Relaxed structures from a DFT study of an adlayer of Cp on Ru(0001)

They can include metastable forms and reference structures, such as a clean host or a free molecule. Learned potentials proposed many of the starting structures, and made any amorphous part.

A slab (C20H20Ru100), relaxed in rev-vdW-DF2 with the first 50 atoms held:
140
Lattice="13.5531 0 0 -6.7765 11.7373 0 0 0 25" pbc="T T F"
Ru 0 1.565 6
Ru 2.711 1.565 6
Ru 5.421 1.565 6
Ru 8.132 1.565 6
Ru 10.842 1.565 6
Ru -1.355 3.912 6
Ru 1.355 3.912 6
Ru 4.066 3.912 6
Ru 6.777 3.912 6
Ru 9.487 3.912 6
Ru -2.711 6.26 6
Ru 0 6.26 6
Ru 2.711 6.26 6
Ru 5.421 6.26 6
Ru 8.132 6.26 6
Ru -4.066 8.607 6
Ru -1.355 8.607 6
Ru 1.355 8.607 6
Ru 4.066 8.607 6
Ru 6.776 8.607 6
Ru -5.421 10.955 6
Ru -2.711 10.955 6
Ru 0 10.955 6
Ru 2.711 10.955 6
Ru 5.421 10.955 6
Ru 1.355 0.782 8.138
Ru 4.066 0.782 8.138
Ru 6.777 0.782 8.138
Ru 9.487 0.782 8.138
Ru 12.198 0.782 8.138
Ru 0 3.13 8.138
Ru 2.711 3.13 8.138
Ru 5.421 3.13 8.138
Ru 8.132 3.13 8.138
Ru 10.843 3.13 8.138
Ru -1.355 5.477 8.138
Ru 1.355 5.477 8.138
Ru 4.066 5.477 8.138
Ru 6.777 5.477 8.138
Ru 9.487 5.477 8.138
Ru -2.711 7.825 8.138
Ru 0 7.825 8.138
Ru 2.711 7.825 8.138
Ru 5.421 7.825 8.138
Ru 8.132 7.825 8.138
Ru -4.066 10.172 8.138
Ru -1.355 10.172 8.138
Ru 1.355 10.172 8.138
Ru 4.066 10.172 8.138
Ru 6.777 10.172 8.138
Ru -5.421 10.955 10.243
Ru 0.009 1.562 10.267
Ru 2.719 1.563 10.273
Ru 5.42 1.563 10.27
Ru 8.132 1.565 10.278
Ru 10.845 1.561 10.269
Ru -1.355 3.909 10.264
Ru 1.362 3.909 10.3
Ru 4.068 3.912 10.266
Ru 6.779 3.916 10.281
Ru 9.49 3.911 10.281
Ru -2.711 6.257 10.263
Ru 0.002 6.261 10.26
Ru 2.708 6.261 10.278
Ru 5.418 6.261 10.267
Ru 8.136 6.262 10.269
Ru -4.071 8.604 10.273
Ru -1.362 8.605 10.285
Ru 1.356 8.603 10.265
Ru 4.064 8.614 10.302
Ru 6.773 8.612 10.269
Ru -2.716 10.951 10.269
Ru 0.002 10.955 10.268
Ru 2.714 10.958 10.261
Ru 5.423 10.96 10.269
Ru 1.372 0.752 12.322
Ru 6.773 0.76 12.349
Ru 0.036 3.104 12.32
Ru 2.696 3.112 12.316
Ru 8.133 3.13 12.307
Ru 10.869 3.13 12.348
Ru -1.355 5.476 12.315
Ru 4.069 5.474 12.316
Ru 6.773 5.49 12.348
Ru -2.699 7.836 12.315
Ru 5.426 7.867 12.323
Ru -1.378 10.146 12.319
Ru -4.091 10.178 12.319
Ru 1.358 10.174 12.315
Ru 4.089 10.165 12.316
Ru 6.799 10.194 12.321
Ru 4.055 0.76 12.414
Ru 9.505 0.778 12.426
Ru 12.228 0.774 12.406
Ru 5.422 3.116 12.418
Ru 1.36 5.452 12.412
Ru 9.485 5.487 12.432
Ru 0.002 7.824 12.353
Ru 2.738 7.831 12.426
Ru 8.131 7.851 12.396
C 4.995 0.386 14.502
C 10.203 0.404 14.537
C 11.68 0.414 14.54
C 6.35 0.955 14.463
C 4.03 1.448 14.545
C 9.759 1.772 14.492
C 12.107 1.784 14.494
C 6.172 2.417 14.487
C 4.768 2.727 14.536
C 10.931 2.666 14.461
C 8.582 5.241 14.511
C 7.186 5.724 14.463
C 1.981 5.79 14.514
C 0.582 6.14 14.479
C 9.469 6.371 14.544
C 2.755 7.052 14.519
C 7.269 7.188 14.479
C 0.444 7.602 14.471
C 8.646 7.595 14.533
C 1.812 8.143 14.495
H -0.464 2.122 14.836
H -0.21 5.477 14.841
H 6.441 7.826 14.802
H 8.795 2.084 14.891
H 6.933 3.094 14.873
H 8.851 4.273 14.931
H 2.038 9.137 14.887
H -1.986 11.108 14.851
H 7.159 0.477 15.025
H 3.029 1.345 14.966
H 4.371 3.637 14.99
H 10.939 3.603 15.026
H 2.348 4.872 14.976
H 6.398 5.218 15.03
H -3.083 6.344 14.978
H 3.745 7.13 14.972
H -0.362 8.093 15.025
H -4.568 8.541 14.956
H 2.849 11.34 14.999
H 5.5 11.342 14.959

A slab (C20H20Ru100), relaxed in rev-vdW-DF2 with the first 50 atoms held:
140
Lattice="13.5531 0 0 -6.7765 11.7373 0 0 0 25" pbc="T T F"
Ru 0 1.565 6
Ru 2.711 1.565 6
Ru 5.421 1.565 6
Ru 8.132 1.565 6
Ru 10.842 1.565 6
Ru -1.355 3.912 6
Ru 1.355 3.912 6
Ru 4.066 3.912 6
Ru 6.777 3.912 6
Ru 9.487 3.912 6
Ru -2.711 6.26 6
Ru 0 6.26 6
Ru 2.711 6.26 6
Ru 5.421 6.26 6
Ru 8.132 6.26 6
Ru -4.066 8.607 6
Ru -1.355 8.607 6
Ru 1.355 8.607 6
Ru 4.066 8.607 6
Ru 6.776 8.607 6
Ru -5.421 10.955 6
Ru -2.711 10.955 6
Ru 0 10.955 6
Ru 2.711 10.955 6
Ru 5.421 10.955 6
Ru 1.355 0.782 8.138
Ru 4.066 0.782 8.138
Ru 6.777 0.782 8.138
Ru 9.487 0.782 8.138
Ru 12.198 0.782 8.138
Ru 0 3.13 8.138
Ru 2.711 3.13 8.138
Ru 5.421 3.13 8.138
Ru 8.132 3.13 8.138
Ru 10.843 3.13 8.138
Ru -1.355 5.477 8.138
Ru 1.355 5.477 8.138
Ru 4.066 5.477 8.138
Ru 6.777 5.477 8.138
Ru 9.487 5.477 8.138
Ru -2.711 7.825 8.138
Ru 0 7.825 8.138
Ru 2.711 7.825 8.138
Ru 5.421 7.825 8.138
Ru 8.132 7.825 8.138
Ru -4.066 10.172 8.138
Ru -1.355 10.172 8.138
Ru 1.355 10.172 8.138
Ru 4.066 10.172 8.138
Ru 6.777 10.172 8.138
Ru -0.005 10.951 10.245
Ru -0.004 1.555 10.287
Ru 2.709 1.564 10.284
Ru 5.416 1.569 10.26
Ru 8.128 1.572 10.269
Ru 10.85 1.563 10.262
Ru -1.364 3.898 10.269
Ru 1.353 3.91 10.272
Ru 4.065 3.921 10.268
Ru 6.777 3.917 10.282
Ru 9.48 3.914 10.253
Ru -2.708 6.26 10.278
Ru 0.001 6.262 10.268
Ru 2.704 6.261 10.267
Ru 5.426 6.26 10.264
Ru 8.135 6.258 10.269
Ru -4.062 8.609 10.296
Ru -1.357 8.614 10.277
Ru 1.347 8.608 10.283
Ru 4.063 8.607 10.288
Ru 6.774 8.601 10.275
Ru 5.423 10.949 10.251
Ru -5.427 10.957 10.273
Ru -2.71 10.958 10.269
Ru 2.713 10.96 10.279
Ru 1.347 0.786 12.332
Ru 6.761 0.782 12.341
Ru 0.037 3.098 12.32
Ru 2.694 3.124 12.32
Ru 5.433 3.12 12.312
Ru 8.122 3.15 12.321
Ru 9.487 5.477 12.324
Ru -2.741 7.821 12.322
Ru 8.175 7.824 12.326
Ru 2.693 7.87 12.318
Ru -4.096 10.166 12.327
Ru 1.374 10.158 12.314
Ru 4.07 10.168 12.323
Ru 6.807 10.179 12.322
Ru 4.031 0.803 12.41
Ru 9.474 0.774 12.352
Ru 12.21 0.762 12.44
Ru 10.845 3.12 12.371
Ru -1.372 5.47 12.357
Ru 1.367 5.477 12.359
Ru 4.081 5.459 12.376
Ru 6.796 5.469 12.431
Ru 0.004 7.804 12.429
Ru 5.441 7.839 12.357
Ru -1.371 10.169 12.418
C 9.691 1.972 14.437
C -0.143 5.019 14.438
C 3.999 0.139 14.519
C 11.28 0.249 14.52
C 9.836 0.535 14.483
C 6.338 0.559 14.45
C 4.998 1.171 14.472
C 11.993 1.497 14.538
C 11.007 2.602 14.476
C 6.082 5.177 14.55
C 4.613 5.354 14.504
C 1.076 5.813 14.479
C -1.295 5.889 14.491
C 6.689 6.476 14.534
C 4.368 6.779 14.457
C 0.648 7.226 14.539
C -0.784 7.269 14.532
C 5.632 7.495 14.487
C -2.077 10.577 14.517
C -0.662 10.838 14.486
H 8.78 2.499 14.739
H -0.16 3.967 14.733
H 4.825 2.188 14.835
H 3.428 7.242 14.763
H -2.247 5.614 14.946
H 7.694 6.686 14.903
H 0.087 10.145 14.877
H 4.908 11.057 14.925
H 2.325 11.603 14.933
H 3.009 0.269 14.957
H 7.146 1.005 15.036
H -0.575 1.609 14.992
H 11.154 3.52 15.049
H 6.555 4.298 14.987
H 3.936 4.653 14.996
H 1.953 5.454 15.02
H 1.269 8.014 14.967
H -1.365 8.087 14.953
H 5.741 8.462 14.984
H -2.533 9.692 14.961

A slab (C20H20Ru100), relaxed in rev-vdW-DF2 with the first 50 atoms held:
140
Lattice="13.5531 0 0 -6.7765 11.7373 0 0 0 25" pbc="T T F"
Ru 0 1.565 6
Ru 2.711 1.565 6
Ru 5.421 1.565 6
Ru 8.132 1.565 6
Ru 10.842 1.565 6
Ru -1.355 3.912 6
Ru 1.355 3.912 6
Ru 4.066 3.912 6
Ru 6.777 3.912 6
Ru 9.487 3.912 6
Ru -2.711 6.26 6
Ru 0 6.26 6
Ru 2.711 6.26 6
Ru 5.421 6.26 6
Ru 8.132 6.26 6
Ru -4.066 8.607 6
Ru -1.355 8.607 6
Ru 1.355 8.607 6
Ru 4.066 8.607 6
Ru 6.776 8.607 6
Ru -5.421 10.955 6
Ru -2.711 10.955 6
Ru 0 10.955 6
Ru 2.711 10.955 6
Ru 5.421 10.955 6
Ru 1.355 0.782 8.138
Ru 4.066 0.782 8.138
Ru 6.777 0.782 8.138
Ru 9.487 0.782 8.138
Ru 12.198 0.782 8.138
Ru 0 3.13 8.138
Ru 2.711 3.13 8.138
Ru 5.421 3.13 8.138
Ru 8.132 3.13 8.138
Ru 10.843 3.13 8.138
Ru -1.355 5.477 8.138
Ru 1.355 5.477 8.138
Ru 4.066 5.477 8.138
Ru 6.777 5.477 8.138
Ru 9.487 5.477 8.138
Ru -2.711 7.825 8.138
Ru 0 7.825 8.138
Ru 2.711 7.825 8.138
Ru 5.421 7.825 8.138
Ru 8.132 7.825 8.138
Ru -4.066 10.172 8.138
Ru -1.355 10.172 8.138
Ru 1.355 10.172 8.138
Ru 4.066 10.172 8.138
Ru 6.777 10.172 8.138
Ru -2.712 10.953 10.243
Ru 0 1.566 10.278
Ru 2.706 1.569 10.252
Ru 5.42 1.572 10.267
Ru 8.14 1.564 10.263
Ru 10.841 1.558 10.284
Ru -1.357 3.905 10.275
Ru 1.351 3.91 10.259
Ru 4.063 3.911 10.29
Ru 6.773 3.915 10.27
Ru 9.483 3.9 10.267
Ru -2.705 6.261 10.263
Ru -0.003 6.258 10.272
Ru 2.708 6.256 10.254
Ru 5.414 6.262 10.28
Ru 8.134 6.261 10.28
Ru -4.061 8.61 10.285
Ru -1.36 8.607 10.273
Ru 1.355 8.61 10.291
Ru 4.064 8.604 10.263
Ru 6.78 8.61 10.292
Ru 2.717 10.949 10.264
Ru -5.419 10.959 10.271
Ru 0.003 10.961 10.28
Ru 5.419 10.956 10.269
Ru 4.05 0.784 12.34
Ru 12.192 0.784 12.328
Ru 0.009 3.133 12.325
Ru 2.699 3.139 12.326
Ru 5.401 3.131 12.321
Ru 10.886 3.095 12.32
Ru 1.353 5.44 12.322
Ru 6.78 5.475 12.322
Ru 8.129 7.828 12.309
Ru 0.005 7.856 12.319
Ru -1.336 10.156 12.312
Ru 1.352 10.162 12.319
Ru 4.096 10.189 12.32
Ru 6.771 10.188 12.32
Ru 1.325 0.799 12.407
Ru 6.768 0.774 12.36
Ru 9.498 0.769 12.441
Ru 8.144 3.121 12.365
Ru -1.325 5.471 12.362
Ru 4.071 5.46 12.403
Ru 9.479 5.483 12.356
Ru -2.7 7.803 12.428
Ru 2.711 7.821 12.359
Ru 5.452 7.834 12.431
Ru -4.072 10.165 12.416
C 3.647 0.512 14.449
C 6.981 1.968 14.437
C -2.693 5.03 14.436
C 1.304 0.124 14.513
C 8.609 0.281 14.531
C 7.157 0.535 14.489
C 2.32 1.141 14.474
C 9.291 1.544 14.541
C 8.284 2.627 14.475
C -1.487 5.834 14.494
C 4.585 5.835 14.507
C 9.694 5.895 14.481
C 3.216 6.301 14.467
C 5.451 7.037 14.527
C -1.918 7.24 14.539
C -3.352 7.28 14.535
C 3.194 7.763 14.478
C 4.601 8.198 14.513
C -4.789 10.55 14.508
C -3.368 10.793 14.48
H 6.058 2.474 14.741
H 10.842 3.978 14.733
H 2.161 2.163 14.827
H 2.37 5.698 14.804
H -1.283 8.034 14.935
H 4.904 9.172 14.901
H -2.63 10.094 14.879
H 2.256 11.1 14.941
H -0.339 11.588 14.941
H 0.32 0.271 14.959
H 4.463 0.949 15.032
H 10.279 1.679 14.982
H 8.416 3.551 15.044
H 4.872 4.904 14.997
H -0.576 5.483 14.983
H 8.774 5.608 14.995
H 6.449 7.031 14.971
H -3.931 8.091 14.974
H 2.415 8.309 15.016
H -5.248 9.668 14.959

A slab (C20H20Ru100), relaxed in rev-vdW-DF2 with the first 50 atoms held:
140
Lattice="13.5531 0 0 -6.7765 11.7373 0 0 0 25" pbc="T T F"
Ru 0 1.565 6
Ru 2.711 1.565 6
Ru 5.421 1.565 6
Ru 8.132 1.565 6
Ru 10.842 1.565 6
Ru -1.355 3.912 6
Ru 1.355 3.912 6
Ru 4.066 3.912 6
Ru 6.777 3.912 6
Ru 9.487 3.912 6
Ru -2.711 6.26 6
Ru 0 6.26 6
Ru 2.711 6.26 6
Ru 5.421 6.26 6
Ru 8.132 6.26 6
Ru -4.066 8.607 6
Ru -1.355 8.607 6
Ru 1.355 8.607 6
Ru 4.066 8.607 6
Ru 6.776 8.607 6
Ru -5.421 10.955 6
Ru -2.711 10.955 6
Ru 0 10.955 6
Ru 2.711 10.955 6
Ru 5.421 10.955 6
Ru 1.355 0.782 8.138
Ru 4.066 0.782 8.138
Ru 6.777 0.782 8.138
Ru 9.487 0.782 8.138
Ru 12.198 0.782 8.138
Ru 0 3.13 8.138
Ru 2.711 3.13 8.138
Ru 5.421 3.13 8.138
Ru 8.132 3.13 8.138
Ru 10.843 3.13 8.138
Ru -1.355 5.477 8.138
Ru 1.355 5.477 8.138
Ru 4.066 5.477 8.138
Ru 6.777 5.477 8.138
Ru 9.487 5.477 8.138
Ru -2.711 7.825 8.138
Ru 0 7.825 8.138
Ru 2.711 7.825 8.138
Ru 5.421 7.825 8.138
Ru 8.132 7.825 8.138
Ru -4.066 10.172 8.138
Ru -1.355 10.172 8.138
Ru 1.355 10.172 8.138
Ru 4.066 10.172 8.138
Ru 6.777 10.172 8.138
Ru -2.712 10.952 10.242
Ru -0.001 1.565 10.278
Ru 2.705 1.568 10.253
Ru 5.42 1.572 10.267
Ru 8.14 1.564 10.262
Ru 10.84 1.558 10.284
Ru -1.358 3.905 10.275
Ru 1.352 3.911 10.261
Ru 4.062 3.912 10.291
Ru 6.772 3.915 10.269
Ru 9.482 3.899 10.267
Ru -2.706 6.261 10.263
Ru -0.002 6.258 10.274
Ru 2.71 6.257 10.257
Ru 5.414 6.263 10.281
Ru 8.134 6.26 10.282
Ru -4.061 8.61 10.286
Ru -1.361 8.607 10.273
Ru 1.353 8.61 10.288
Ru 4.065 8.606 10.258
Ru 6.78 8.61 10.293
Ru 2.716 10.949 10.263
Ru -5.419 10.958 10.271
Ru 0.002 10.961 10.28
Ru 5.42 10.957 10.268
Ru 4.049 0.783 12.339
Ru 12.19 0.783 12.328
Ru 0.007 3.131 12.326
Ru 2.698 3.137 12.325
Ru 5.399 3.13 12.32
Ru 10.885 3.095 12.32
Ru 1.355 5.441 12.321
Ru 6.779 5.474 12.322
Ru 8.127 7.828 12.309
Ru 0.005 7.856 12.319
Ru -1.336 10.156 12.312
Ru 1.353 10.159 12.319
Ru 4.095 10.189 12.32
Ru 6.77 10.188 12.321
Ru 1.324 0.798 12.41
Ru 6.768 0.773 12.356
Ru 9.497 0.768 12.44
Ru 8.144 3.121 12.366
Ru -1.326 5.469 12.362
Ru 4.073 5.454 12.421
Ru 9.479 5.484 12.357
Ru -2.7 7.804 12.429
Ru 2.711 7.821 12.352
Ru 5.446 7.832 12.422
Ru -4.073 10.164 12.415
C 3.635 0.529 14.448
C 6.984 1.987 14.435
C -2.699 5.029 14.437
C 1.297 0.109 14.514
C 8.591 0.281 14.53
C 7.143 0.551 14.487
C 2.298 1.14 14.477
C 9.289 1.536 14.543
C 8.294 2.63 14.477
C -1.487 5.824 14.495
C 4.681 5.831 14.521
C 9.694 5.902 14.482
C 3.284 6.183 14.49
C 5.456 7.095 14.525
C -1.908 7.232 14.539
C -3.341 7.284 14.536
C 3.147 7.644 14.475
C 4.514 8.183 14.499
C -4.778 10.544 14.508
C -3.361 10.807 14.477
H 6.065 2.503 14.735
H 10.829 3.977 14.734
H 2.126 2.158 14.834
H 2.489 5.523 14.846
H -1.266 8.023 14.932
H 4.742 9.187 14.863
H -2.612 10.117 14.872
H 2.227 11.093 14.936
H -0.361 11.615 14.941
H 0.31 0.241 14.958
H 4.445 0.976 15.031
H 10.278 1.659 14.985
H 8.436 3.554 15.042
H 5.053 4.919 14.99
H -0.577 5.467 14.981
H 8.772 5.623 14.996
H 6.445 7.172 14.98
H -3.912 8.099 14.979
H 2.336 8.135 15.02
H -5.225 9.657 14.961

A slab (C25H25Ru100), relaxed in rev-vdW-DF2 with the first 50 atoms held:
150
Lattice="13.5531 0 0 -6.7765 11.7373 0 0 0 25" pbc="T T F"
Ru 0 1.565 6
Ru 2.711 1.565 6
Ru 5.421 1.565 6
Ru 8.132 1.565 6
Ru 10.842 1.565 6
Ru -1.355 3.912 6
Ru 1.355 3.912 6
Ru 4.066 3.912 6
Ru 6.777 3.912 6
Ru 9.487 3.912 6
Ru -2.711 6.26 6
Ru 0 6.26 6
Ru 2.711 6.26 6
Ru 5.421 6.26 6
Ru 8.132 6.26 6
Ru -4.066 8.607 6
Ru -1.355 8.607 6
Ru 1.355 8.607 6
Ru 4.066 8.607 6
Ru 6.776 8.607 6
Ru -5.421 10.955 6
Ru -2.711 10.955 6
Ru 0 10.955 6
Ru 2.711 10.955 6
Ru 5.421 10.955 6
Ru 1.355 0.782 8.138
Ru 4.066 0.782 8.138
Ru 6.777 0.782 8.138
Ru 9.487 0.782 8.138
Ru 12.198 0.782 8.138
Ru 0 3.13 8.138
Ru 2.711 3.13 8.138
Ru 5.421 3.13 8.138
Ru 8.132 3.13 8.138
Ru 10.843 3.13 8.138
Ru -1.355 5.477 8.138
Ru 1.355 5.477 8.138
Ru 4.066 5.477 8.138
Ru 6.777 5.477 8.138
Ru 9.487 5.477 8.138
Ru -2.711 7.825 8.138
Ru 0 7.825 8.138
Ru 2.711 7.825 8.138
Ru 5.421 7.825 8.138
Ru 8.132 7.825 8.138
Ru -4.066 10.172 8.138
Ru -1.355 10.172 8.138
Ru 1.355 10.172 8.138
Ru 4.066 10.172 8.138
Ru 6.777 10.172 8.138
Ru 8.126 6.251 10.248
Ru 0 1.563 10.262
Ru 2.714 1.568 10.282
Ru 5.419 1.571 10.261
Ru 8.137 1.559 10.251
Ru 10.855 1.565 10.279
Ru -1.362 3.908 10.266
Ru 1.355 3.907 10.262
Ru 4.061 3.914 10.273
Ru 6.779 3.906 10.257
Ru 9.486 3.91 10.283
Ru -2.712 6.263 10.277
Ru -0.011 6.276 10.27
Ru 2.71 6.255 10.277
Ru 5.415 6.254 10.284
Ru -4.064 8.605 10.253
Ru -1.363 8.61 10.287
Ru 1.348 8.609 10.263
Ru 4.071 8.61 10.279
Ru 6.775 8.599 10.257
Ru 2.705 10.949 10.271
Ru -5.415 10.955 10.27
Ru -2.703 10.954 10.293
Ru 0 10.957 10.287
Ru 5.422 10.967 10.261
Ru 1.391 0.759 12.306
Ru 4.059 0.76 12.325
Ru 9.501 0.806 12.306
Ru -0.014 3.113 12.344
Ru 10.849 3.102 12.322
Ru -1.365 5.483 12.31
Ru 4.085 5.512 12.312
Ru 6.751 5.485 12.316
Ru 2.737 7.821 12.349
Ru 5.427 7.785 12.325
Ru 8.148 7.804 12.331
Ru 6.804 10.141 12.34
Ru -4.04 10.199 12.317
Ru -1.37 10.182 12.332
Ru 4.09 10.179 12.329
Ru 6.767 0.782 12.373
Ru 2.685 3.145 12.419
Ru 5.399 3.148 12.409
Ru 8.137 3.106 12.352
Ru 9.498 5.447 12.365
Ru 1.353 5.477 12.356
Ru -2.696 7.811 12.433
Ru 0 7.859 12.37
Ru 1.362 10.178 12.393
Ru 12.207 0.758 12.454
C 1.55 8.704 14.195
H 2.542 8.155 14.308
C 7.54 1.546 14.443
C 0.368 4.709 14.409
C 8.582 6.174 14.414
C 8.559 7.635 14.442
C 5.843 9.579 14.379
C 4.567 10.289 14.43
C 13.101 0.126 14.526
C 6.158 1.141 14.454
C 5.341 2.355 14.485
C 1.792 2.848 14.519
C 7.618 3.009 14.46
C 0.374 3.256 14.456
C 6.221 3.489 14.496
C 2.603 4.032 14.521
C 1.723 5.204 14.48
C 9.945 5.707 14.479
C -2.749 6.906 14.507
C -3.591 8.07 14.501
C 6.924 10.525 14.473
C 4.894 11.729 14.531
C 0.299 8.034 14.573
H -0.514 5.271 14.725
H 7.727 5.587 14.749
H 5.911 8.525 14.671
C 1.446 10.075 14.682
H 5.782 0.206 14.849
H 8.364 0.924 14.795
H 2.117 1.888 14.924
H 4.35 2.338 14.93
H 5.935 4.46 14.906
H 10.242 4.765 14.945
H 0.287 6.989 14.859
H -3.293 9.037 14.908
H -5.643 10.317 14.89
H 2.286 10.729 14.873
H 11.005 0.716 15.004
H 0.079 0.955 14.982
H -0.419 2.741 15.001
H 8.401 3.502 15.043
H 3.598 4.106 14.955
H 2.016 6.132 14.969
H -1.763 6.889 14.959
H 7.797 8.15 15.028
H 3.787 9.847 15.05
C -0.446 8.973 15.385
C 0.251 10.149 15.479
H -1.365 8.744 15.92
H -0.005 10.987 16.12

A slab (C25H25Ru100), relaxed in rev-vdW-DF2 with the first 50 atoms held:
150
Lattice="13.5531 0 0 -6.7765 11.7373 0 0 0 25" pbc="T T F"
Ru 0 1.565 6
Ru 2.711 1.565 6
Ru 5.421 1.565 6
Ru 8.132 1.565 6
Ru 10.842 1.565 6
Ru -1.355 3.912 6
Ru 1.355 3.912 6
Ru 4.066 3.912 6
Ru 6.777 3.912 6
Ru 9.487 3.912 6
Ru -2.711 6.26 6
Ru 0 6.26 6
Ru 2.711 6.26 6
Ru 5.421 6.26 6
Ru 8.132 6.26 6
Ru -4.066 8.607 6
Ru -1.355 8.607 6
Ru 1.355 8.607 6
Ru 4.066 8.607 6
Ru 6.776 8.607 6
Ru -5.421 10.955 6
Ru -2.711 10.955 6
Ru 0 10.955 6
Ru 2.711 10.955 6
Ru 5.421 10.955 6
Ru 1.355 0.782 8.138
Ru 4.066 0.782 8.138
Ru 6.777 0.782 8.138
Ru 9.487 0.782 8.138
Ru 12.198 0.782 8.138
Ru 0 3.13 8.138
Ru 2.711 3.13 8.138
Ru 5.421 3.13 8.138
Ru 8.132 3.13 8.138
Ru 10.843 3.13 8.138
Ru -1.355 5.477 8.138
Ru 1.355 5.477 8.138
Ru 4.066 5.477 8.138
Ru 6.777 5.477 8.138
Ru 9.487 5.477 8.138
Ru -2.711 7.825 8.138
Ru 0 7.825 8.138
Ru 2.711 7.825 8.138
Ru 5.421 7.825 8.138
Ru 8.132 7.825 8.138
Ru -4.066 10.172 8.138
Ru -1.355 10.172 8.138
Ru 1.355 10.172 8.138
Ru 4.066 10.172 8.138
Ru 6.777 10.172 8.138
Ru -1.356 8.603 10.237
Ru 5.424 10.961 10.248
Ru 0.006 1.58 10.273
Ru 2.708 1.576 10.254
Ru 5.428 1.564 10.269
Ru 8.134 1.563 10.265
Ru 10.839 1.571 10.27
Ru -1.347 3.906 10.261
Ru 1.356 3.909 10.275
Ru 4.062 3.902 10.296
Ru 6.785 3.913 10.274
Ru 9.478 3.916 10.257
Ru -2.716 6.265 10.277
Ru 0.007 6.254 10.273
Ru 2.71 6.252 10.29
Ru 5.42 6.261 10.283
Ru 8.128 6.266 10.269
Ru -4.069 8.611 10.28
Ru 1.36 8.605 10.265
Ru 4.068 8.608 10.259
Ru 6.773 8.606 10.265
Ru -2.706 10.941 10.265
Ru -5.421 10.959 10.284
Ru -0.002 10.951 10.277
Ru 2.705 10.951 10.282
Ru 6.813 0.775 12.31
Ru 9.508 0.793 12.312
Ru 12.187 0.769 12.305
Ru 5.436 3.146 12.348
Ru 10.831 3.119 12.329
Ru -1.355 5.503 12.33
Ru 1.407 5.47 12.325
Ru 4.028 5.49 12.329
Ru 9.478 5.524 12.316
Ru -2.744 7.849 12.323
Ru 0.021 7.817 12.342
Ru 2.72 7.8 12.315
Ru 8.17 7.836 12.311
Ru -4.044 10.15 12.324
Ru 4.079 10.188 12.327
Ru 1.345 0.774 12.35
Ru 4.082 0.769 12.35
Ru 2.748 3.104 12.427
Ru 8.14 3.113 12.427
Ru -0.043 3.155 12.441
Ru 6.793 5.476 12.4
Ru 5.427 7.82 12.426
Ru -1.33 10.159 12.369
Ru 1.381 10.186 12.426
Ru 6.794 10.169 12.385
C 3.066 0.041 14.395
C 11.145 3.229 14.448
C 5.806 3.493 14.444
C -2.557 4.675 14.373
C 0.353 8.135 14.449
C -0.957 8.761 14.413
C 4.432 9.944 14.439
C 5.75 10.571 14.423
C 1.697 0.535 14.472
C 3.972 1.163 14.472
C 1.781 1.965 14.54
C 3.136 2.389 14.511
C 7.098 2.814 14.466
C -0.975 2.965 14.506
C 8.129 3.802 14.526
C -0.27 4.228 14.509
C 6.075 4.935 14.476
C 7.494 5.132 14.518
C -1.263 5.298 14.464
C 6.087 8.254 14.522
C 4.673 8.49 14.497
C 1.336 9.222 14.489
C 6.774 9.557 14.495
C -0.804 10.208 14.471
C 0.647 10.481 14.519
H 10.097 5.232 14.647
H -1.878 8.261 14.733
H -3.448 10.755 14.688
H 5.868 11.605 14.751
H 4.96 1.097 14.926
H 7.218 1.804 14.866
H 0.729 4.402 14.912
H 5.338 5.642 14.862
H 7.989 6.012 14.932
H 0.558 7.189 14.95
H 3.947 7.775 14.889
H 2.314 9.066 14.928
H -0.63 2.046 14.973
H 1.041 2.576 15.016
H 10.454 2.554 14.951
H 3.392 3.306 15.037
H -1.129 6.25 14.971
H 6.537 7.388 15.001
H 7.752 9.692 14.956
H 3.628 10.428 14.997
H -1.502 10.816 15.045
H 1.065 11.375 14.986
H -5.852 11.718 14.992
H 5.045 3.113 15.109
H 9.05 3.622 15.06
